Relaxed point defects in LiFe3Rh4 (Im-3m)

Each is one defect in a periodic cell, named by the atoms that it adds and removes. Nearby atoms may have rearranged, and its site needn't be the most stable one. Unless it was free, the lattice is the bulk crystal's, which may come from another functional.

One Fe vacancy (Fe23Li8Rh32, net moment 102.4 μB), relaxed in r2SCAN:
63
Lattice="5.9398 5.9398 -5.9398 5.9398 5.9398 5.9398 5.9398 -5.9398 5.9398" pbc="T T T"
Li 2.97 2.97 -2.97
Fe 5.94 2.97 -2.97
Fe 8.891 5.952 -2.97
Rh 4.454 1.494 -1.484
Rh 7.425 1.494 -1.484
Rh 4.454 4.446 -1.484
Rh 7.425 4.446 -1.484
Fe 2.97 0 0
Li 5.94 0.003 0.003
Fe 8.91 0 0
Fe 5.94 2.97 0.002
Fe 8.928 2.97 0.012
Fe 11.88 2.97 0.022
Li 5.94 5.937 0.003
Fe 8.91 5.94 0
Rh 4.454 -1.484 1.494
Rh 7.425 -1.484 1.494
Rh 4.454 1.489 1.489
Rh 7.426 1.489 1.489
Rh 10.414 1.483 1.483
Rh 13.345 1.483 1.483
Rh 4.454 4.451 1.489
Rh 7.426 4.451 1.489
Rh 10.414 4.457 1.483
Rh 13.345 4.457 1.483
Rh 7.425 7.424 1.494
Rh 10.394 7.434 1.484
Rh 10.394 10.385 1.484
Li 2.97 -2.97 2.97
Fe 5.94 -2.97 2.97
Fe 5.94 0.002 2.97
Fe 8.928 0.012 2.97
Fe 11.88 0.022 2.97
Fe 5.94 2.97 2.97
Li 8.932 2.97 2.97
Li 14.827 2.97 2.97
Fe 5.94 5.937 2.97
Fe 8.928 5.928 2.97
Fe 11.88 5.918 2.97
Fe 14.831 5.928 2.97
Rh 4.454 -1.484 4.446
Rh 7.425 -1.484 4.446
Rh 7.425 7.424 4.446
Rh 4.454 1.489 4.451
Rh 7.426 1.489 4.451
Rh 10.414 1.483 4.457
Rh 13.345 1.483 4.457
Rh 4.454 4.451 4.451
Rh 7.426 4.451 4.451
Rh 10.414 4.457 4.457
Rh 13.345 4.457 4.457
Li 5.94 0.003 5.937
Fe 8.91 0 5.94
Fe 5.94 2.97 5.937
Fe 8.928 2.97 5.928
Fe 11.88 2.97 5.918
Fe 14.831 2.97 5.928
Li 5.94 5.937 5.937
Fe 8.891 -2.97 5.952
Rh 7.425 1.494 7.424
Rh 10.394 1.484 7.434
Rh 7.425 4.446 7.424
Rh 10.394 1.484 10.385
